Relaxed structures from a DFT study of the reaction Ru(chd)(CO)3 → Ru(chd)(CO)2* + CO (neutral ligand's displacement; chd = 1,3-cyclohexadiene) on hydroxylated monoclinic HfO2(-111), with 2.3 terminal OH and 2.3 bridging OH per nm²

They can include metastable forms and reference structures, such as a clean host or a free molecule. Learned potentials proposed many of the starting structures, and made any amorphous part.

A slab (C8H20Hf36O80Ru), relaxed in r2SCAN+rVV10 with the first 45 atoms held:
145
Lattice="11.8704 0 0 -4.9449 11.0328 0 0 0 30" pbc="T T F"
H 5.751 0.775 6.004
H 0.148 4.439 6
H 6.411 8.122 6.001
O 6.536 0.742 6.556
O 0.933 4.409 6.553
O 7.196 8.091 6.554
H 7.313 2.317 6.789
H 1.708 5.995 6.787
H -3.897 9.674 6.787
O 7.827 3.063 7.194
O 2.221 6.74 7.193
O -3.384 10.418 7.194
O 10.59 0.437 7.717
O 4.985 4.115 7.717
O -0.62 7.793 7.717
O 4.18 0.523 7.891
O -1.425 4.201 7.891
O 4.84 7.878 7.891
O 1.743 1.992 8.309
Hf 9.5 2.307 8.263
O 8.008 5.67 8.308
Hf 3.895 5.984 8.263
O 2.403 9.348 8.307
Hf -1.71 9.662 8.263
Hf 6.26 0.164 8.485
O 8.253 0.694 8.528
Hf 3.756 2.563 8.468
Hf 0.655 3.841 8.484
O 2.648 4.372 8.528
Hf -1.849 6.241 8.467
Hf 6.92 7.519 8.484
O -2.957 8.05 8.527
Hf 4.416 9.918 8.467
Hf 0.508 0.409 8.787
Hf 6.774 4.087 8.787
Hf 1.168 7.764 8.787
O 5.817 2.115 9.188
O 0.213 5.793 9.187
O 6.478 9.47 9.187
O -0.555 2.245 9.378
O 5.71 5.923 9.378
O 0.105 9.6 9.378
O 8.502 3.201 9.729
O 2.897 6.879 9.728
O -2.708 10.556 9.728
O 3.702 2.768 10.434
O -1.907 6.445 10.431
O 4.363 10.133 10.442
O 6.62 0.147 10.798
O 1.01 3.822 10.781
O 7.271 7.519 10.79
O 0.207 0.296 10.945
O 6.469 3.975 10.94
O 0.863 7.656 10.937
Hf 5.496 1.977 11.297
Hf -0.111 5.651 11.29
Hf 6.137 9.343 11.313
Hf -0.265 2.277 11.546
Hf 5.996 5.961 11.542
Hf 0.393 9.635 11.547
O 4.223 0.415 11.609
O -1.381 4.091 11.607
O 4.879 7.769 11.605
O 9.632 1.679 11.694
Hf 8.512 3.496 11.749
O 4.024 5.358 11.68
O -1.592 9.04 11.677
Hf 2.903 7.17 11.753
Hf -2.696 10.855 11.752
Hf 8.375 0.11 12.014
Hf 2.757 3.795 11.984
Hf -2.851 7.472 11.977
O 8.029 5.48 12.338
O 1.777 1.795 12.356
O 2.426 9.146 12.361
O 7.243 1.948 12.511
O 1.627 5.623 12.495
O -3.982 9.307 12.539
O 4.551 3.004 12.847
O -1.057 6.684 12.836
O 5.205 10.328 12.896
O -0.256 2.563 13.567
O 5.997 6.256 13.573
O 0.369 9.897 13.575
O 8.798 3.563 13.905
O 3.195 7.177 13.909
O -2.404 10.881 13.919
O 2.433 3.667 14.085
O -3.18 7.34 14.076
O 3.075 11.006 14.111
Hf 1.468 1.687 14.516
Hf 7.738 5.365 14.496
Hf 2.122 9.029 14.507
O 5.594 1.399 14.746
O -0.006 5.08 14.728
Hf 7.592 1.942 14.793
Hf 4.493 3.213 14.811
Hf 1.988 5.604 14.807
Hf -1.103 6.886 14.795
Hf -3.624 9.293 14.764
O 6.275 8.763 14.885
Hf 5.126 10.578 14.904
O 0.253 0.096 15.009
Hf -1.261 3.482 15.019
O 6.504 3.781 14.984
O 0.899 7.45 15.006
Hf -0.594 10.836 15.045
Hf 4.998 7.139 15.051
O 9.662 1.615 15.313
O 4.065 5.251 15.422
O -1.548 8.925 15.404
O 3.895 8.962 15.546
O 3.261 1.669 15.564
O -2.34 5.356 15.571
O 0.405 2.718 16.095
O 6.687 6.349 16.101
O 1.077 10.073 16.098
H 0.92 3.458 16.511
H 7.239 7.066 16.498
H 1.599 10.823 16.491
O 7.342 1.334 16.713
O 1.694 5.018 16.731
O -3.694 8.529 16.761
H -2.757 8.43 16.969
H 8.137 1.226 17.244
H 2.472 4.969 17.293
O 5.065 10.835 17.316
C 5.98 10.313 17.845
H 5.745 6.937 18.389
Ru 7.348 9.411 18.641
O 2.385 0.693 18.67
C -3.29 10.834 18.652
H 8.052 6.647 19.209
C 6.082 7.621 19.164
C 7.414 7.42 19.628
H 4.17 8.496 19.569
C 5.016 8.097 20.133
C 7.936 8.397 20.498
H 4.633 7.236 20.693
C 7.015 9.493 20.743
H -2.913 8.362 20.855
C 5.578 9.155 21.095
H 4.981 10.069 21.052
H -4.449 10.343 21.283
H 5.532 8.802 22.132

A slab (C8H20Hf36O80Ru), relaxed in r2SCAN+rVV10 with the first 45 atoms held:
145
Lattice="11.8704 0 0 -4.9449 11.0328 0 0 0 30" pbc="T T F"
H 5.751 0.775 6.004
H 0.148 4.439 6
H 6.411 8.122 6.001
O 6.536 0.742 6.556
O 0.933 4.409 6.553
O 7.196 8.091 6.554
H 7.313 2.317 6.789
H 1.708 5.995 6.787
H -3.897 9.674 6.787
O 7.827 3.063 7.194
O 2.221 6.74 7.193
O -3.384 10.418 7.194
O 10.59 0.437 7.717
O 4.985 4.115 7.717
O -0.62 7.793 7.717
O 4.18 0.523 7.891
O -1.425 4.201 7.891
O 4.84 7.878 7.891
O 1.743 1.992 8.309
Hf 9.5 2.307 8.263
O 8.008 5.67 8.308
Hf 3.895 5.984 8.263
O 2.403 9.348 8.307
Hf -1.71 9.662 8.263
Hf 6.26 0.164 8.485
O 8.253 0.694 8.528
Hf 3.756 2.563 8.468
Hf 0.655 3.841 8.484
O 2.648 4.372 8.528
Hf -1.849 6.241 8.467
Hf 6.92 7.519 8.484
O -2.957 8.05 8.527
Hf 4.416 9.918 8.467
Hf 0.508 0.409 8.787
Hf 6.774 4.087 8.787
Hf 1.168 7.764 8.787
O 5.817 2.116 9.188
O 0.213 5.793 9.187
O 6.478 9.47 9.187
O -0.556 2.245 9.378
O 5.71 5.923 9.378
O 0.104 9.6 9.378
O 8.502 3.201 9.728
O 2.897 6.879 9.728
O -2.708 10.556 9.728
O 3.697 2.768 10.432
O -1.905 6.447 10.434
O 4.361 10.121 10.436
O 6.614 0.144 10.789
O 1.009 3.826 10.785
O 7.273 7.51 10.795
O 0.205 0.296 10.94
O 6.47 3.982 10.942
O 0.864 7.654 10.938
Hf 5.492 1.979 11.294
Hf -0.111 5.654 11.293
Hf 6.149 9.332 11.298
Hf -0.267 2.277 11.545
Hf 0.391 9.63 11.544
O 4.223 0.412 11.61
O -1.379 4.09 11.609
Hf 5.994 5.962 11.574
O 4.883 7.767 11.611
O 9.63 1.676 11.681
Hf 8.512 3.495 11.746
O 4.023 5.359 11.687
O -1.591 9.037 11.676
Hf -2.697 10.852 11.747
Hf 2.91 7.171 11.756
Hf 8.364 0.116 11.987
Hf 2.756 3.797 11.983
Hf -2.849 7.473 11.986
O 1.772 1.792 12.349
O 8.039 5.476 12.345
O 2.428 9.144 12.357
O 7.239 1.955 12.492
O 1.634 5.631 12.503
O -3.98 9.309 12.525
O 4.544 3.002 12.838
O -1.055 6.68 12.844
O 5.209 10.333 12.863
O -0.272 2.546 13.573
O 5.993 6.246 13.61
O 0.37 9.884 13.573
O 8.816 3.522 13.909
O 3.216 7.197 13.944
O -2.399 10.879 13.915
O 2.419 3.651 14.077
O -3.173 7.345 14.09
O 3.077 11.029 14.07
Hf 1.477 1.687 14.502
Hf 7.745 5.35 14.485
Hf 2.126 9.036 14.501
O 5.593 1.382 14.72
O 0 5.064 14.739
Hf 7.589 1.929 14.791
Hf 4.494 3.208 14.802
Hf 1.996 5.599 14.806
Hf -1.1 6.881 14.805
Hf -3.616 9.299 14.779
Hf 5.151 10.573 14.828
O 6.28 8.747 14.878
O 0.245 0.107 14.959
Hf -1.256 3.471 15.034
O 6.508 3.762 14.959
O 0.906 7.446 14.999
Hf -0.593 10.827 15.035
Hf 4.986 7.146 15.135
O 9.66 1.575 15.401
O 4.066 5.212 15.378
O -1.552 8.913 15.413
O 3.903 9.06 15.522
O 3.263 1.657 15.578
O -2.332 5.337 15.565
O 0.42 2.702 16.106
O 6.753 6.302 16.082
O 1.076 10.072 16.099
H 0.937 3.45 16.508
H 1.589 10.827 16.491
O 7.276 1.363 16.717
O 1.711 5.019 16.731
H 7.235 6.914 16.657
O -3.732 9.009 16.849
H 10.843 0.471 17.204
H -2.83 8.883 17.161
H 8.042 1.331 17.296
H 2.49 5.026 17.293
O 4.521 7.288 17.495
C 5.391 7.961 17.931
C 5.884 11.018 18.179
H 3.779 10.636 18.315
H 1.047 0.605 18.45
Ru 6.753 8.98 18.595
C 0.181 0.131 18.902
C 9.509 0.059 18.924
H 9.234 1.113 19.071
C 7.626 7.542 19.438
O 8.105 6.664 20.006
C -4.675 10.494 20.133
C 4.656 10.382 20.284
H 3.875 9.624 20.373
C 6.009 9.718 20.45
H -3.767 10.489 20.722
H 9.442 0.06 21.103
H 6.086 9.064 21.314

A slab (C8H20Hf36O80Ru), relaxed in r2SCAN+rVV10 with the first 45 atoms held:
145
Lattice="11.8704 0 0 -4.9449 11.0328 0 0 0 30" pbc="T T F"
H 5.751 0.775 6.004
H 0.148 4.439 6
H 6.411 8.122 6.001
O 6.536 0.742 6.556
O 0.933 4.409 6.553
O 7.196 8.091 6.554
H 7.313 2.317 6.789
H 1.708 5.995 6.787
H -3.897 9.674 6.787
O 7.827 3.063 7.194
O 2.221 6.74 7.193
O -3.384 10.418 7.194
O 10.59 0.437 7.717
O 4.985 4.115 7.717
O -0.62 7.793 7.717
O 4.18 0.523 7.891
O -1.425 4.201 7.891
O 4.84 7.878 7.891
O 1.743 1.992 8.309
Hf 9.5 2.307 8.263
O 8.008 5.67 8.308
Hf 3.895 5.984 8.263
O 2.403 9.348 8.307
Hf -1.71 9.662 8.263
Hf 6.26 0.164 8.485
O 8.253 0.694 8.528
Hf 3.756 2.563 8.468
Hf 0.655 3.841 8.484
O 2.648 4.372 8.528
Hf -1.849 6.241 8.467
Hf 6.92 7.519 8.484
O -2.957 8.05 8.527
Hf 4.416 9.918 8.467
Hf 0.508 0.409 8.787
Hf 6.774 4.087 8.787
Hf 1.168 7.764 8.787
O 5.817 2.115 9.188
O 0.213 5.793 9.187
O 6.478 9.47 9.187
O -0.555 2.245 9.378
O 5.71 5.923 9.378
O 0.105 9.6 9.378
O 8.502 3.201 9.729
O 2.897 6.879 9.728
O -2.708 10.556 9.728
O 3.7 2.774 10.436
O -1.905 6.439 10.433
O 4.357 10.12 10.434
O 6.612 0.151 10.787
O 1.013 3.829 10.793
O 7.272 7.502 10.79
O 0.202 0.295 10.936
O 6.47 3.982 10.944
O 0.866 7.653 10.939
Hf 5.487 1.984 11.305
Hf -0.108 5.652 11.295
Hf 6.148 9.332 11.292
Hf -0.267 2.277 11.542
Hf 0.392 9.634 11.543
O 4.221 0.412 11.606
O -1.378 4.091 11.616
Hf 5.995 5.96 11.578
O 4.884 7.769 11.614
O 9.625 1.68 11.671
Hf 8.511 3.491 11.747
O 4.026 5.363 11.702
O -1.588 9.034 11.675
Hf -2.698 10.852 11.745
Hf 2.911 7.18 11.754
Hf 8.357 0.121 11.984
Hf 2.767 3.788 11.999
Hf -2.847 7.469 11.977
O 1.764 1.789 12.346
O 8.039 5.467 12.356
O 2.427 9.155 12.351
O 7.237 1.956 12.503
O 1.641 5.633 12.513
O -3.981 9.301 12.509
O -1.051 6.684 12.839
O 5.212 10.356 12.848
O 4.542 2.985 12.864
O -0.293 2.519 13.572
O 6.021 6.265 13.615
O 0.382 9.902 13.572
O 8.807 3.53 13.919
O 3.204 7.245 13.935
O -2.41 10.868 13.898
O 2.399 3.63 14.088
O -3.172 7.332 14.077
O 3.081 11.029 14.076
Hf 1.463 1.673 14.502
Hf 7.745 5.35 14.492
Hf 2.123 9.051 14.511
O -0.014 5.065 14.719
O 5.599 1.393 14.763
Hf 7.584 1.934 14.809
Hf 1.988 5.606 14.773
Hf -1.105 6.884 14.8
O 6.258 8.751 14.796
Hf -3.616 9.287 14.757
Hf 5.152 10.581 14.808
Hf 4.472 3.195 14.856
O 0.246 0.086 15.013
Hf -1.254 3.466 15.034
O 6.512 3.79 14.995
O 0.901 7.449 14.994
Hf -0.604 10.825 15.037
Hf 4.974 7.178 15.104
O 4.053 5.243 15.25
O 9.663 1.571 15.41
O -1.542 8.925 15.393
O 3.239 1.616 15.555
O -2.339 5.344 15.581
O 3.917 9.064 15.566
O 0.413 2.707 16.093
O 1.069 10.072 16.103
O 6.76 6.432 16.17
H 7.316 7.243 16.428
H 0.942 3.462 16.476
H 1.586 10.815 16.51
O 7.326 1.346 16.74
O 1.709 4.966 16.688
O -3.818 8.633 16.7
H -2.95 8.57 17.112
H 8.138 1.281 17.249
O 4.743 3.396 17.323
H 2.451 4.949 17.297
C 5.102 4.462 17.643
C 3.955 7.041 17.884
Ru 5.606 6.173 18.115
O 2.921 7.528 18.057
H 6.712 8.886 18.574
H 8.254 6.985 18.86
C 6.376 8.058 19.185
C 7.276 6.977 19.329
C 6.767 5.782 19.896
H 4.568 8.971 19.873
H 7.372 4.89 19.996
C 5.357 5.854 20.212
C 5.378 8.365 20.28
H 4.886 4.922 20.509
H 3.736 7.074 20.882
C 4.827 7.082 20.922
H 5.876 8.987 21.033
H 5.099 7.026 21.982
